BaPbAsBr (Pmm2)

This crystal was built from BaPbAsI (Pmm2; itself a randomly generated crystal) by replacing I by Br.

Quantum ESPRESSO relaxed the cell in PBE, with PseudoDojo 0.4.1 norm-conserving PBE pseudopotentials, cutoffs of 90 Ry for the orbitals and 360 Ry for the density, and Gaussian smearing of 0.02 eV. That geometry also served for G0W0@PBE (VASP) and the hybrid HSE06@PBE (GPAW). A copy was also relaxed with TPSS (VASP).

Computing times, on virtual CPUs of a shared server
Method | k-points | One run
PBE (Quantum ESPRESSO) | 6×5×3 | 2.3 min on 2 CPUs
TPSS (VASP) | 6×5×3 | not given
HSE06@PBE (GPAW) | 3×3×2 | not given
G0W0@PBE (VASP) | 3×2×2 | not given
One run is the wall time to compute the 4-atom cell from scratch, at fixed geometry with those k-points, plus any analysis of its bands, orbitals and charges, which differs between methods.

The G0W0@PBE k-mesh misses a band edge, which was reached by a step of 0.45 eV along the PBE bands. Spin-orbit coupling is left out of the properties listed below, though the crystal holds Pb. The formation energy's elemental references include the Br2 molecule.

The crystal is orthorhombic (Pmm2). Its primitive cell in extended XYZ format, in Å:
4
Lattice="4.4553 0 0 0 5.4809 0 0 0 7.8646" pbc="T T T"
As 0 2.74 5.336
Br 2.228 0 1.483
Ba 0 0 3.687
Pb 2.228 2.74 7.08

Ba has 2 As at 3.20 and 2 Br at 3.13 Å.

Band gap (eV): PBE gives 0.24, G0W0@PBE gives 0.94, TPSS gives 0.33, HSE06@PBE gives 0.68
Formation energy (eV/atom): PBE gives −0.870, TPSS gives −0.854
Volume per atom (Å³): PBE gives 48.01, TPSS gives 48.16
Harmonic-mean electron mass (m_e): TPSS gives 0.682
Highest TO phonon at Γ (cm⁻¹): PBE gives 166

PBEsol in the program VASP has no result, as its relaxation didn't settle in 14 steps. The machine-learned potential MACE-MPA-0+D3(BJ) has no result, as it relaxes the parent to another structure.

At 0 K, PBE finds a vibration that is very soft or unstable.